Relaxed surfaces of MgC11Si11 (P3m1)

Miller indices refer to the conventional cell with roughly a = 3.1 Å, c = 29.6 Å. A slab's termination, or an adsorbate's site, needn't be the most stable one. Unless it was free, the lattice is the bulk crystal's, which may come from another functional.

A (0001) slab (22 C, 2 Mg and 22 Si atoms), relaxed in PBEsol with the first 34 atoms held:
46
Lattice="3.0739 0 0 0 5.3242 0 0 0 43.9268" pbc="T T F"
Si 0 1.775 11.831
Si 1.537 4.437 11.831
C 1.537 0.887 12.47
C 0 3.549 12.47
Si 1.537 0.887 14.356
Si 0 3.549 14.356
C 0 0 14.985
C 1.537 2.662 14.985
Si 0 0 16.872
Si 1.537 2.662 16.872
C 0 1.775 17.502
C 1.537 4.437 17.502
Si 0 1.775 19.389
Si 1.537 4.437 19.389
C 1.537 0.887 20.019
C 0 3.549 20.019
Si 1.537 0.887 21.905
Si 0 3.549 21.905
C 0 0 22.533
C 1.537 2.662 22.533
Si 0 0 24.425
Si 1.537 2.662 24.425
C 1.537 0.887 25.059
C 0 3.549 25.059
Si 1.537 0.887 26.945
Si 0 3.549 26.945
C 0 1.775 27.575
C 1.537 4.437 27.575
Si 0 1.775 29.461
Si 1.537 4.437 29.461
C 0 0 30.091
C 1.537 2.662 30.091
Si 0 0 31.978
Si 1.537 2.662 31.978
Mg 0 5.225 7.409
C 1.537 0.837 8.791
C 0 3.571 8.856
Si 0 1.799 9.36
Si 1.537 4.39 9.483
C 1.537 0.89 32.636
C 0 3.547 32.566
Si 0 3.597 34.437
Si 1.537 0.845 34.564
C 1.537 4.408 35.09
C 0 1.813 35.157
Mg 1.537 2.739 36.443

A (11-20) slab (77 C, 7 Mg and 77 Si atoms), relaxed in PBEsol:
161
Lattice="5.3242 0 0 0 29.6068 0 0 0 23.5418" pbc="T T F"
C 3.605 5.371 7.113
C 3.565 12.885 7.143
C 3.53 17.949 7.114
C 1.732 20.452 7.141
C 5.265 22.965 7.146
C 3.466 25.481 7.147
C 3.655 1.405 7.245
C 0.046 7.866 7.152
C 1.805 10.374 7.154
C 5.295 15.452 7.207
Mg 0.002 29.555 7.176
C 1.684 28.127 7.258
Si 2.138 2.276 7.428
Si 3.784 7.118 7.397
Si 0.224 9.614 7.404
Si 1.985 12.121 7.409
Si 3.725 14.638 7.377
Si 5.116 17.192 7.398
Si 3.322 19.692 7.375
Si 1.527 22.2 7.392
Si 5.052 24.715 7.404
Si 3.214 27.238 7.403
Si 2.065 4.592 7.454
Si 4.494 2.274 8.646
Si 4.473 4.676 8.624
Si 0.941 7.215 8.636
Si 2.705 9.733 8.642
Si 4.467 12.253 8.636
Si 2.659 17.288 8.619
Si 0.846 19.801 8.631
Si 4.372 22.312 8.634
Si 2.576 24.828 8.64
Mg 2.669 29.563 8.649
C 0.943 1.616 8.691
C 0.918 5.33 8.677
C 2.698 7.856 8.686
C 4.459 10.378 8.679
C 0.896 12.902 8.676
Si 0.901 14.781 8.657
C 2.656 15.404 8.674
C 0.893 17.924 8.682
C 4.407 20.438 8.67
C 2.613 22.954 8.676
C 0.816 25.464 8.688
Si 0.807 27.343 8.671
C 4.369 28.02 8.695
C 3.632 1.63 10.243
Si 1.85 4.683 10.247
C 3.623 5.328 10.221
Si 3.615 7.21 10.247
C 0.066 7.835 10.222
Si 0.055 9.725 10.24
C 1.828 10.354 10.225
Si 1.816 12.242 10.241
C 3.59 12.868 10.223
Si 3.574 14.756 10.24
C 0.022 15.384 10.233
Si 5.313 17.277 10.239
C 3.528 17.899 10.218
Si 3.501 19.788 10.236
C 1.72 20.412 10.221
Si 1.702 22.3 10.239
C 5.246 22.921 10.224
Si 5.231 24.808 10.244
C 3.456 25.437 10.229
Si 3.458 27.323 10.25
Mg 5.315 29.597 10.231
Si 1.868 2.294 10.252
C 1.694 28.006 10.253
C 0.949 1.607 11.771
Si 4.506 2.305 11.771
Si 4.498 4.69 11.771
C 0.946 5.342 11.771
Si 0.941 7.224 11.771
C 2.716 7.851 11.771
Si 2.703 9.736 11.771
C 4.479 10.36 11.771
Si 4.465 12.249 11.771
C 0.914 12.877 11.771
Si 0.899 14.766 11.771
C 2.673 15.387 11.771
Si 2.659 17.282 11.771
C 0.879 17.911 11.771
Si 0.853 19.797 11.771
C 4.394 20.417 11.771
Si 4.377 22.304 11.771
C 2.598 22.93 11.771
Si 2.584 24.818 11.771
C 0.806 25.44 11.771
Si 0.82 27.328 11.771
C 4.373 28.012 11.771
Mg 2.653 29.594 11.771
C 3.632 1.63 13.299
Si 1.868 2.294 13.29
Si 1.85 4.683 13.294
C 3.623 5.328 13.321
Si 3.615 7.21 13.295
C 0.066 7.835 13.32
Si 0.055 9.725 13.302
C 1.828 10.354 13.317
Si 1.816 12.242 13.301
C 3.59 12.868 13.319
Si 3.574 14.756 13.302
C 0.022 15.384 13.308
Si 5.313 17.277 13.302
C 3.528 17.899 13.324
Si 3.501 19.788 13.306
C 1.72 20.412 13.321
Si 1.702 22.3 13.302
C 5.246 22.921 13.317
Si 5.231 24.808 13.298
C 3.456 25.437 13.313
Si 3.458 27.323 13.292
C 1.694 28.006 13.289
Mg 5.315 29.597 13.311
C 4.369 28.02 14.847
C 0.943 1.616 14.851
Si 4.494 2.274 14.896
Si 4.473 4.676 14.917
C 0.918 5.33 14.865
Si 0.941 7.215 14.906
C 2.698 7.856 14.856
Si 2.705 9.733 14.9
C 4.459 10.378 14.862
Si 4.467 12.253 14.906
C 0.896 12.902 14.866
Si 0.901 14.781 14.885
C 2.656 15.404 14.868
Si 2.659 17.288 14.923
C 0.893 17.924 14.86
Si 0.846 19.801 14.911
C 4.407 20.438 14.872
Si 4.372 22.312 14.907
C 2.613 22.954 14.866
Si 2.576 24.828 14.902
C 0.816 25.464 14.854
Si 0.807 27.343 14.871
Mg 2.669 29.563 14.893
Si 2.138 2.276 16.114
Si 2.065 4.592 16.088
Si 3.784 7.118 16.145
Si 0.224 9.614 16.138
Si 1.985 12.121 16.133
Si 5.116 17.192 16.144
Si 1.527 22.2 16.15
Si 5.052 24.715 16.138
Si 3.214 27.238 16.139
Si 3.725 14.638 16.165
Si 3.322 19.692 16.167
C 3.655 1.405 16.297
C 5.295 15.452 16.334
C 1.684 28.127 16.284
C 3.605 5.371 16.429
C 0.046 7.866 16.39
C 1.805 10.374 16.387
C 3.565 12.885 16.399
C 3.53 17.949 16.428
C 1.732 20.452 16.4
C 5.265 22.965 16.396
C 3.466 25.481 16.394
Mg 0.002 29.555 16.366

A (0001) slab (11 C, 1 Mg and 11 Si atoms), relaxed in PBEsol with the first 15 atoms held:
23
Lattice="3.0739 0 0 -1.537 2.6621 0 0 0 42.3435" pbc="T T F"
Si 1.537 0.887 12.773
C 0 0 13.402
Si 0 0 15.289
C 0 1.775 15.919
Si 0 1.775 17.805
C 1.537 0.887 18.436
Si 1.537 0.887 20.322
C 0 0 20.95
Si 0 0 22.841
C 1.537 0.887 23.476
Si 1.537 0.887 25.362
C 0 1.775 25.991
Si 0 1.775 27.878
C 0 0 28.508
Si 0 0 30.395
C 1.537 0.887 7.541
Si 0 1.775 7.768
Si 0 1.775 10.266
C 1.537 0.887 10.875
C 1.537 0.887 31.026
Si 1.537 0.887 32.91
C 0 1.775 33.581
Mg 0 0 35.251

A (11-21) slab (77 C, 7 Mg and 77 Si atoms), relaxed in PBEsol with the first 60 atoms held:
161
Lattice="5.3242 0 0 2.6621 29.6467 0 0 0 24.9822" pbc="T T F"
Si 0.887 6.947 10.521
C 2.662 7.575 10.553
Si 2.662 9.46 10.651
C 4.437 10.089 10.684
Si 4.437 11.973 10.782
C 6.212 12.603 10.814
Si 6.212 14.486 10.912
C 2.662 15.113 10.945
Si 2.662 17.002 11.043
C 6.212 17.636 11.076
Si 6.212 19.519 11.173
C 4.437 20.148 11.206
Si 4.437 22.032 11.304
C 2.662 22.661 11.337
Si 2.662 24.546 11.434
C 6.212 25.174 11.467
Si 6.212 27.057 11.565
C 4.437 27.737 11.6
Mg 2.662 29.328 11.683
C 3.549 1.262 11.765
Si 1.775 1.958 11.801
Si 1.775 4.346 11.925
C 3.549 4.984 11.958
Si 3.549 6.867 12.056
C 5.324 7.496 12.088
Si 5.324 9.38 12.186
C 1.775 10.009 12.219
Si 1.775 11.893 12.317
C 3.549 12.523 12.349
Si 3.549 14.406 12.447
C 5.324 15.034 12.48
Si 5.324 16.923 12.578
C 3.549 17.556 12.611
Si 3.549 19.44 12.708
C 7.099 20.068 12.741
Si 7.099 21.953 12.839
C 5.324 22.582 12.871
Si 5.324 24.466 12.969
C 3.549 25.095 13.002
Si 3.549 26.978 13.1
C 7.099 27.658 13.135
Mg 5.324 29.248 13.218
C 0.887 1.183 13.3
Si 4.437 1.879 13.336
Si 4.437 4.267 13.46
C 0.887 4.904 13.493
Si 0.887 6.788 13.591
C 2.662 7.416 13.623
Si 2.662 9.3 13.721
C 4.437 9.93 13.754
Si 4.437 11.814 13.851
C 6.212 12.443 13.884
Si 6.212 14.327 13.982
C 2.662 14.954 14.015
Si 2.662 16.843 14.113
C 6.212 17.476 14.145
Si 6.212 19.36 14.243
C 4.437 19.989 14.276
Si 4.437 21.873 14.374
C 2.662 22.502 14.406
C 0.768 1.409 7.247
C 0.85 5.253 7.306
Si 4.551 2.176 7.443
C 2.64 7.752 7.485
Si 4.602 4.488 7.558
C 4.413 10.264 7.609
Si 1.053 6.982 7.682
C 6.188 12.777 7.728
Si 2.83 9.487 7.813
Si 4.607 11.996 7.948
C 2.62 15.332 7.927
C 6.215 17.84 7.974
Si 6.369 14.515 8.052
C 4.45 20.339 8.131
Si 2.471 17.064 8.209
Si 6.035 19.569 8.323
C 2.683 22.844 8.26
C 6.232 25.351 8.39
Mg 2.865 29.327 8.413
Si 4.265 22.072 8.468
Si 1.728 2.047 8.634
Si 2.489 24.579 8.603
C 4.484 27.957 8.645
C 3.496 1.498 8.744
Si 6.005 27.091 8.747
Si 1.741 4.494 8.77
C 3.508 5.147 8.877
Si 3.535 7.031 8.938
C 5.294 7.668 9.008
Si 5.31 9.548 9.064
C 1.744 10.191 9.129
Si 1.763 12.068 9.191
C 3.522 12.713 9.258
Si 3.545 14.591 9.341
C 5.303 15.217 9.388
Si 5.34 17.104 9.44
C 3.575 17.733 9.528
Si 3.559 19.613 9.582
C 7.124 20.251 9.651
Si 7.112 22.126 9.715
C 5.354 22.765 9.785
Si 5.332 24.639 9.846
C 3.572 25.274 9.92
Si 3.571 27.156 10.007
C 7.133 27.845 10.048
Mg 5.363 29.439 10.057
C 0.894 1.401 10.245
Si 4.459 2.034 10.281
Si 4.45 4.419 10.407
C 0.899 5.057 10.406
Si 2.651 24.386 14.493
C 6.2 25.013 14.55
Si 6.187 26.899 14.613
C 4.431 27.569 14.643
Mg 2.675 29.125 14.698
C 3.511 1.097 14.816
Si 1.747 1.785 14.9
C 3.502 4.835 15.048
Si 1.737 4.168 15.059
Si 3.532 6.712 15.183
C 5.293 7.351 15.177
Si 5.31 9.226 15.31
C 1.743 9.874 15.31
Si 1.762 11.746 15.443
C 3.521 12.395 15.444
Si 3.544 14.271 15.556
C 5.302 14.899 15.574
Si 5.337 16.782 15.717
C 3.573 17.418 15.696
Si 3.554 19.295 15.835
C 1.795 19.938 15.835
Si 7.104 21.811 15.965
C 5.346 22.456 15.967
Si 5.319 24.327 16.105
C 3.56 24.971 16.093
Si 4.597 1.705 16.222
Si 4.642 4.007 16.224
Si 3.569 26.844 16.193
C 7.119 27.553 16.225
Mg 5.307 29.138 16.242
C 0.875 0.871 16.261
Si 1.051 6.534 16.425
Si 2.827 9.04 16.546
C 0.864 4.771 16.608
C 2.636 7.281 16.703
Si 4.607 11.547 16.672
C 4.412 9.789 16.832
Si 6.368 14.063 16.829
Si 2.467 16.617 16.937
C 6.188 12.3 16.972
C 2.617 14.865 17.039
Si 6.028 19.123 17.084
Si 4.253 21.632 17.201
C 6.211 17.368 17.252
Si 2.467 24.147 17.328
C 4.441 19.872 17.355
C 2.67 22.386 17.487
Si 5.999 26.684 17.451
C 6.214 24.913 17.624
C 4.486 27.579 17.634
Mg 2.942 28.998 17.668

A (11-22) slab (77 C, 7 Mg and 77 Si atoms), relaxed in PBEsol with the first 65 atoms held:
161
Lattice="5.3242 0 0 0 29.766 0 0 0 26.222" pbc="T T F"
Si 2.662 9.184 11.057
C 4.437 9.81 11.122
Si 0 24.368 11.088
C 3.549 24.994 11.153
Si 4.437 11.687 11.317
Si 3.549 26.87 11.348
C 0.887 12.314 11.382
C 1.775 27.547 11.418
Si 0.887 14.19 11.577
C 2.662 14.815 11.642
Mg 0 29.131 11.583
C 3.549 0.94 11.746
Si 1.775 1.633 11.818
Si 2.662 16.696 11.837
C 0.887 17.327 11.902
Si 1.775 4.011 12.065
C 3.549 4.647 12.131
Si 0.887 19.203 12.097
C 4.437 19.829 12.162
Si 3.549 6.522 12.326
C 0 7.148 12.391
Si 4.437 21.706 12.357
C 2.662 22.332 12.422
Si 0 9.025 12.586
Si 2.662 24.209 12.617
C 1.775 9.652 12.651
C 0.887 24.836 12.682
Si 1.775 11.528 12.846
C 3.549 12.155 12.911
Si 0.887 26.711 12.877
C 4.437 27.388 12.947
Si 3.549 14.031 13.105
Mg 2.662 28.972 13.111
C 0 14.656 13.17
C 0.887 0.781 13.275
Si 4.437 1.474 13.347
Si 0 16.537 13.366
C 3.549 17.168 13.431
Si 4.437 3.853 13.594
Si 3.549 19.044 13.626
C 0.887 4.488 13.66
C 1.775 19.671 13.691
Si 0.887 6.364 13.855
C 2.662 6.989 13.92
Si 1.775 21.547 13.886
C 0 22.174 13.951
Si 2.662 8.866 14.114
Si 0 24.05 14.146
C 4.437 9.493 14.18
C 3.549 24.677 14.211
Si 4.437 11.369 14.374
C 0.887 11.997 14.439
Si 3.549 26.552 14.405
C 1.775 27.229 14.476
Si 0.887 13.872 14.634
Mg 0 28.813 14.64
C 2.662 14.497 14.699
C 3.549 0.622 14.804
Si 1.775 1.316 14.876
Si 2.662 16.379 14.894
C 0.887 17.01 14.96
Si 1.775 3.694 15.123
C 3.549 4.329 15.189
Si 0.887 18.886 15.155
C 4.437 19.512 15.22
C 0.738 1.041 7.337
Si 4.589 1.973 7.504
C 0.866 5.122 7.5
Si 4.657 4.292 7.767
C 2.638 7.62 7.804
Si 1.054 6.833 7.962
C 4.407 10.129 8.065
Si 2.826 9.336 8.227
C 0.858 12.64 8.309
Si 4.603 11.843 8.489
Mg 5.066 29.307 8.516
C 2.614 15.186 8.641
Si 1.722 1.787 8.668
Si 1.04 14.359 8.722
C 3.487 1.205 8.757
C 0.888 17.693 8.815
Si 1.745 4.247 8.914
Si 2.468 16.901 9.01
C 3.511 4.929 9.051
C 4.448 20.184 9.102
Si 3.541 6.814 9.207
C 5.298 7.457 9.321
Si 0.709 19.4 9.253
C 2.672 22.673 9.355
Si 5.309 9.335 9.477
Si 4.26 21.895 9.528
C 1.74 9.984 9.573
C 0.872 25.159 9.631
Si 1.76 11.856 9.732
C 3.519 12.5 9.831
Si 2.463 24.377 9.797
Si 3.542 14.371 10.013
C 4.45 27.801 9.978
C 5.3 14.997 10.091
Si 0.654 26.861 10.089
Mg 2.699 29.282 10.109
C 0.896 1.082 10.248
Si 0.014 16.878 10.242
Si 4.463 1.771 10.309
C 3.574 17.504 10.36
Si 3.559 19.378 10.515
Si 4.455 4.145 10.552
C 0.906 4.782 10.578
C 1.799 20.011 10.613
Si 0.901 6.656 10.804
C 2.673 7.294 10.848
Si 1.785 21.877 10.779
C 0.026 22.511 10.882
Si 3.548 6.206 15.435
Si 4.424 21.396 15.413
C 5.304 6.849 15.469
C 2.647 22.022 15.49
Si 5.314 8.715 15.698
C 1.747 9.359 15.731
Si 2.65 23.911 15.681
C 0.868 24.522 15.74
Si 0.867 26.401 15.91
Si 1.765 11.222 15.961
C 3.523 11.87 15.995
C 4.433 27.112 15.958
Mg 2.63 28.654 16.141
C 0.914 0.333 16.244
Si 4.676 1.208 16.163
Si 3.544 13.738 16.204
C 5.302 14.364 16.253
Si 4.678 3.48 16.351
Si 0.013 16.237 16.494
C 3.572 16.874 16.505
C 0.918 4.197 16.731
Si 1.075 5.968 16.661
Si 3.553 18.742 16.743
C 1.792 19.386 16.776
Si 2.838 8.465 16.92
C 2.657 6.699 16.981
Si 1.772 21.253 17.008
C 0.016 21.905 17.036
C 4.419 9.199 17.247
Si 4.61 10.963 17.178
Si 5.319 23.776 17.273
C 3.572 24.445 17.3
C 0.868 11.699 17.516
Si 1.045 13.466 17.465
Si 3.583 26.352 17.501
C 1.817 26.978 17.469
C 2.619 14.256 17.715
Si 2.467 16.01 17.704
Mg 0.25 28.586 17.72
Si 0.701 18.505 17.979
C 0.886 16.743 18.056
Si 4.252 21.009 18.223
C 4.441 19.242 18.288
C 2.675 21.754 18.545
Si 2.492 23.527 18.478
Si 0.764 26.065 18.679
C 0.921 24.282 18.805
C 4.609 27.014 18.85
